Relaxed structures from a DFT study of Mg in place of Al at the 180° domain wall on (10-10) in wurtzite AlN

They can include metastable forms and reference structures, such as a clean host or a free molecule. Learned potentials proposed many of the starting structures, and made any amorphous part.

The defect with the wall at one place (Al107MgN108, charge -1), relaxed in r2SCAN+rVV10:
216
Lattice="9.8285 0 0 0 9.4973 0 -0.001 1.5844 24.7418" pbc="T T T"
N 2.675 2.286 0.953
Al 4.603 2.287 0.962
N 7.588 2.287 0.952
Al 9.517 2.286 0.961
N 2.675 5.453 0.953
Al 4.603 5.453 0.962
N 7.588 5.453 0.952
Al 9.517 5.453 0.961
N 2.675 8.618 0.954
Al 4.603 8.618 0.963
N 7.588 8.618 0.953
Al 9.517 8.618 0.962
N 0.232 0.704 1.847
Al 2.128 0.704 1.843
N 5.147 0.704 1.85
Al 7.043 0.704 1.842
N 0.233 3.87 1.844
Al 2.128 3.87 1.841
N 5.146 3.87 1.848
Al 7.042 3.87 1.84
N 0.232 7.035 1.848
Al 2.128 7.036 1.843
N 5.147 7.036 1.85
Al 7.043 7.036 1.843
N 2.683 0.704 3.671
Al 4.583 0.704 3.683
N 7.597 0.704 3.671
Al 9.498 0.705 3.681
N 2.684 3.87 3.668
Al 4.583 3.87 3.681
N 7.596 3.87 3.668
Al 9.497 3.87 3.675
N 2.683 7.036 3.671
Al 4.583 7.036 3.684
N 7.597 7.036 3.671
Al 9.498 7.035 3.681
N 0.226 2.291 4.575
Al 2.129 2.288 4.588
N 5.14 2.288 4.583
Al 7.043 2.288 4.588
N 0.226 5.449 4.575
Al 2.129 5.452 4.588
N 5.14 5.452 4.583
Al 7.043 5.452 4.588
N 0.226 8.619 4.579
Al 2.129 8.619 4.591
N 5.14 8.619 4.584
Al 7.044 8.619 4.59
N 2.684 2.29 6.406
Al 4.585 2.288 6.42
N 7.594 2.29 6.406
Al 9.498 2.292 6.411
N 7.594 5.45 6.406
Al 9.498 5.448 6.411
N 2.684 5.45 6.407
Al 4.585 5.452 6.42
N 2.682 8.619 6.411
Al 4.584 8.619 6.422
N 7.598 8.619 6.409
Al 9.503 8.619 6.418
N 0.224 0.718 7.296
Al 2.124 0.708 7.331
N 5.141 0.706 7.32
Al 7.044 0.705 7.331
N 0.225 3.87 7.321
Al 2.128 3.87 7.331
N 5.139 3.87 7.326
Al 7.042 3.87 7.333
N 0.224 7.022 7.297
Al 2.124 7.032 7.331
N 5.141 7.034 7.32
Al 7.044 7.035 7.331
N 2.692 0.718 9.144
N 7.592 0.707 9.146
Al 9.504 0.696 9.143
N 2.692 7.023 9.144
N 7.592 7.033 9.146
Al 9.504 7.044 9.143
Al 4.586 0.707 9.16
N 2.682 3.87 9.15
Al 4.585 3.87 9.166
N 7.597 3.87 9.151
Al 9.501 3.87 9.164
Al 4.586 7.033 9.16
N 0.261 8.619 9.925
Al 2.117 8.619 10.049
N 0.221 2.287 10.066
Al 2.121 2.286 10.069
N 5.143 2.289 10.071
Al 7.045 2.285 10.069
N 0.221 5.454 10.066
Al 2.121 5.455 10.069
N 5.143 5.451 10.071
Al 7.045 5.456 10.069
N 5.121 8.619 10.056
Al 7.033 8.619 10.079
N 2.695 2.297 11.889
Al 4.582 2.291 11.911
N 7.593 2.289 11.894
Al 9.497 2.288 11.923
N 2.696 5.443 11.889
Al 4.582 5.45 11.911
N 7.593 5.452 11.895
Al 9.497 5.452 11.923
N 2.673 8.619 11.895
Al 4.588 8.619 11.91
N 7.479 8.619 11.893
Mg 9.529 8.619 11.909
N 0.206 3.87 12.797
Al 2.129 3.87 12.781
N 5.134 3.87 12.803
Al 7.061 3.87 12.785
Al 2.13 7.022 12.796
N 5.106 7.024 12.811
Al 7.047 7.046 12.782
Al 2.129 10.216 12.796
N 5.106 10.214 12.811
Al 7.048 10.192 12.782
N 0.248 6.921 12.868
N 0.247 10.317 12.868
Al 0.311 3.871 14.699
N 2.243 3.871 14.699
Al 5.237 3.871 14.703
N 7.164 3.871 14.701
Al 0.332 7.019 14.713
N 2.27 7.039 14.724
Al 5.222 7.033 14.705
N 7.15 7.034 14.704
Al 0.332 10.22 14.713
N 2.27 10.2 14.724
Al 5.223 10.205 14.705
N 7.151 10.205 14.704
Al 2.794 2.291 15.586
N 4.691 2.295 15.608
Al 7.709 2.285 15.582
N 9.602 2.297 15.625
N 4.69 5.446 15.609
N 9.603 5.444 15.625
Al 2.794 5.451 15.586
Al 7.709 5.456 15.582
Al 2.801 8.619 15.592
N 4.696 8.619 15.61
Al 7.711 8.619 15.572
N 9.608 8.619 15.605
Al 0.338 2.292 17.432
N 2.24 2.291 17.433
Al 5.252 2.289 17.426
N 7.151 2.289 17.429
Al 0.338 5.449 17.432
N 2.24 5.451 17.433
Al 5.252 5.452 17.426
N 7.151 5.453 17.429
Al 0.337 8.62 17.422
N 2.239 8.619 17.436
Al 5.257 8.62 17.424
N 7.156 8.619 17.426
Al 2.793 3.871 18.335
N 4.696 3.871 18.345
Al 7.706 3.871 18.331
Al 2.792 7.036 18.332
N 4.696 7.036 18.342
Al 7.708 7.037 18.328
N 9.611 7.036 18.345
Al 2.792 10.203 18.331
N 4.696 10.202 18.342
Al 7.708 10.202 18.328
N 9.611 10.203 18.345
N 9.609 3.871 18.353
Al 0.335 3.871 20.169
N 2.238 3.871 20.172
Al 5.249 3.871 20.165
N 7.152 3.871 20.169
Al 0.335 7.037 20.164
N 2.238 7.036 20.169
Al 5.249 7.037 20.163
N 7.152 7.037 20.166
Al 0.335 10.202 20.164
N 2.238 10.203 20.169
Al 5.249 10.202 20.163
N 7.152 10.202 20.166
Al 2.795 2.288 21.071
N 4.695 2.288 21.081
Al 7.709 2.288 21.069
N 9.609 2.287 21.082
Al 2.795 5.454 21.071
N 4.695 5.454 21.081
Al 7.709 5.454 21.069
N 9.609 5.455 21.082
Al 2.795 8.62 21.069
N 4.695 8.62 21.079
Al 7.709 8.62 21.068
N 9.609 8.62 21.081
Al 0.335 2.288 22.911
N 2.231 2.288 22.903
Al 5.25 2.288 22.91
N 7.145 2.288 22.901
Al 0.335 5.454 22.911
N 2.231 5.454 22.903
Al 5.25 5.454 22.91
N 7.145 5.454 22.901
Al 0.335 8.62 22.91
N 2.231 8.62 22.902
Al 5.249 8.62 22.909
N 7.145 8.62 22.901
Al 2.775 3.871 23.79
N 4.704 3.871 23.797
Al 7.689 3.871 23.789
N 9.617 3.871 23.797
Al 2.775 7.037 23.79
N 4.704 7.037 23.797
Al 7.689 7.037 23.789
N 9.617 7.037 23.797
Al 2.775 10.202 23.791
N 4.704 10.202 23.798
Al 7.689 10.202 23.79
N 9.617 10.202 23.798

The defect with the wall at one place (Al107MgN108, charge -1), relaxed in r2SCAN+rVV10:
216
Lattice="9.8285 0 0 0 9.4973 0 -0.001 1.5844 24.7418" pbc="T T T"
N 2.675 2.286 0.953
Al 4.602 2.287 0.962
N 7.588 2.286 0.952
Al 9.516 2.286 0.961
N 2.675 5.453 0.953
Al 4.602 5.453 0.962
N 7.588 5.453 0.953
Al 9.516 5.453 0.961
N 2.675 8.618 0.954
Al 4.603 8.618 0.963
N 7.588 8.618 0.953
Al 9.516 8.618 0.962
N 0.233 0.704 1.848
Al 2.129 0.704 1.843
N 5.147 0.704 1.849
Al 7.043 0.704 1.843
N 0.233 3.87 1.844
Al 2.129 3.87 1.841
N 5.147 3.87 1.848
Al 7.042 3.87 1.841
N 0.233 7.035 1.848
Al 2.129 7.036 1.843
N 5.147 7.036 1.85
Al 7.043 7.036 1.843
N 2.684 0.704 3.671
Al 4.585 0.704 3.683
N 7.598 0.704 3.671
Al 9.499 0.705 3.682
N 2.685 3.87 3.668
Al 4.584 3.87 3.681
N 7.598 3.87 3.668
Al 9.498 3.87 3.676
N 2.684 7.036 3.671
Al 4.585 7.036 3.684
N 7.598 7.035 3.671
Al 9.499 7.035 3.682
N 0.227 2.291 4.576
Al 2.131 2.288 4.588
N 5.142 2.288 4.583
Al 7.045 2.288 4.588
N 0.227 5.449 4.576
Al 2.131 5.452 4.588
N 5.142 5.452 4.583
Al 7.045 5.452 4.588
N 0.228 8.618 4.579
Al 2.131 8.619 4.591
N 5.142 8.619 4.585
Al 7.046 8.619 4.591
N 2.687 2.29 6.407
Al 4.588 2.288 6.42
N 7.597 2.29 6.407
Al 9.5 2.292 6.411
N 7.597 5.45 6.407
Al 9.5 5.448 6.411
N 2.687 5.45 6.407
Al 4.588 5.452 6.42
N 2.684 8.619 6.412
Al 4.587 8.619 6.422
N 7.601 8.619 6.41
Al 9.505 8.619 6.418
N 0.227 0.718 7.297
Al 2.127 0.708 7.332
N 5.145 0.706 7.319
Al 7.047 0.705 7.333
N 0.228 3.87 7.322
Al 2.131 3.87 7.333
N 5.143 3.87 7.327
Al 7.046 3.87 7.334
N 0.227 7.022 7.297
Al 2.127 7.032 7.332
N 5.145 7.034 7.319
Al 7.047 7.035 7.333
N 2.696 0.718 9.145
N 7.596 0.707 9.148
Al 9.507 0.696 9.143
N 2.696 7.023 9.145
N 7.596 7.033 9.148
Al 9.507 7.044 9.143
Al 4.589 0.707 9.158
N 2.686 3.87 9.151
Al 4.589 3.87 9.165
N 7.601 3.87 9.152
Al 9.505 3.87 9.165
Al 4.589 7.033 9.158
N 0.266 8.619 9.924
N 0.226 2.287 10.068
Al 2.128 2.286 10.074
N 5.148 2.289 10.07
Al 7.052 2.284 10.075
N 0.226 5.454 10.068
Al 2.128 5.454 10.074
N 5.148 5.451 10.07
Al 7.052 5.456 10.075
Al 2.123 8.619 10.053
N 5.125 8.619 10.053
Al 7.037 8.619 10.084
N 2.696 2.297 11.893
Al 4.589 2.291 11.905
N 7.594 2.289 11.9
Al 9.507 2.287 11.92
N 2.696 5.443 11.893
Al 4.59 5.45 11.905
N 7.594 5.452 11.9
Al 9.507 5.453 11.92
N 2.674 8.619 11.899
Al 4.599 8.619 11.904
N 7.474 8.619 11.899
Mg 9.536 8.619 11.9
N 0.223 3.87 12.82
Al 2.119 3.87 12.803
N 5.145 3.87 12.823
Al 7.046 3.87 12.807
Al 2.12 7.022 12.818
N 5.123 7.023 12.828
Al 7.033 7.047 12.803
Al 2.119 10.216 12.818
N 5.123 10.215 12.828
Al 7.033 10.191 12.803
N 0.265 6.921 12.892
N 0.265 10.317 12.892
N 2.685 3.87 14.645
Al 4.583 3.87 14.65
N 7.605 3.87 14.645
N 7.599 7.033 14.648
N 7.599 10.205 14.648
Al 9.504 3.87 14.651
N 2.697 7.035 14.663
Al 4.585 7.034 14.655
Al 9.504 7.019 14.65
N 2.697 10.203 14.663
Al 4.585 10.204 14.655
Al 9.504 10.219 14.65
Al 2.134 2.287 15.533
N 5.132 2.292 15.549
Al 7.061 2.288 15.529
N 5.133 5.449 15.549
Al 2.134 5.454 15.533
Al 7.061 5.453 15.529
Al 2.138 8.619 15.529
N 5.138 8.619 15.545
Al 7.067 8.619 15.525
N 0.208 2.299 15.575
N 0.208 5.441 15.575
N 0.21 8.619 15.551
Al 5.231 2.289 17.444
N 7.159 2.289 17.448
Al 5.231 5.452 17.444
N 7.159 5.452 17.448
Al 0.314 8.619 17.444
N 2.243 8.619 17.449
Al 5.234 8.619 17.441
N 7.161 8.619 17.447
Al 0.317 2.292 17.457
N 2.247 2.289 17.453
Al 0.317 5.449 17.457
N 2.247 5.452 17.453
Al 2.793 3.871 18.328
N 4.688 3.871 18.346
Al 7.705 3.871 18.327
Al 2.791 7.037 18.323
N 4.688 7.037 18.342
Al 7.706 7.036 18.323
N 9.601 7.037 18.349
Al 2.791 10.201 18.323
N 4.688 10.201 18.342
Al 7.706 10.203 18.323
N 9.601 10.202 18.349
N 9.6 3.871 18.359
Al 0.334 3.871 20.175
N 2.236 3.871 20.17
Al 5.248 3.871 20.168
N 7.149 3.871 20.169
Al 0.334 7.037 20.169
N 2.236 7.037 20.168
Al 5.248 7.037 20.166
N 7.149 7.037 20.166
Al 0.334 10.202 20.169
N 2.236 10.202 20.167
Al 5.248 10.202 20.165
N 7.149 10.203 20.166
Al 2.791 2.287 21.069
N 4.692 2.287 21.08
Al 7.705 2.287 21.068
N 9.607 2.287 21.083
Al 2.791 5.454 21.069
N 4.693 5.454 21.08
Al 7.705 5.454 21.068
N 9.607 5.455 21.083
Al 2.791 8.62 21.067
N 4.693 8.62 21.079
Al 7.705 8.62 21.067
N 9.607 8.62 21.081
Al 0.334 2.287 22.912
N 2.23 2.288 22.902
Al 5.248 2.288 22.91
N 7.144 2.288 22.902
Al 0.334 5.455 22.912
N 2.23 5.454 22.903
Al 5.248 5.454 22.91
N 7.144 5.454 22.902
Al 0.334 8.62 22.911
N 2.23 8.62 22.902
Al 5.248 8.62 22.91
N 7.144 8.62 22.901
Al 2.774 3.871 23.79
N 4.702 3.871 23.797
Al 7.688 3.871 23.789
N 9.616 3.871 23.797
Al 2.774 7.037 23.79
N 4.702 7.037 23.797
Al 7.688 7.037 23.789
N 9.616 7.037 23.797
Al 2.774 10.202 23.79
N 4.702 10.202 23.798
Al 7.688 10.202 23.79
N 9.616 10.202 23.798
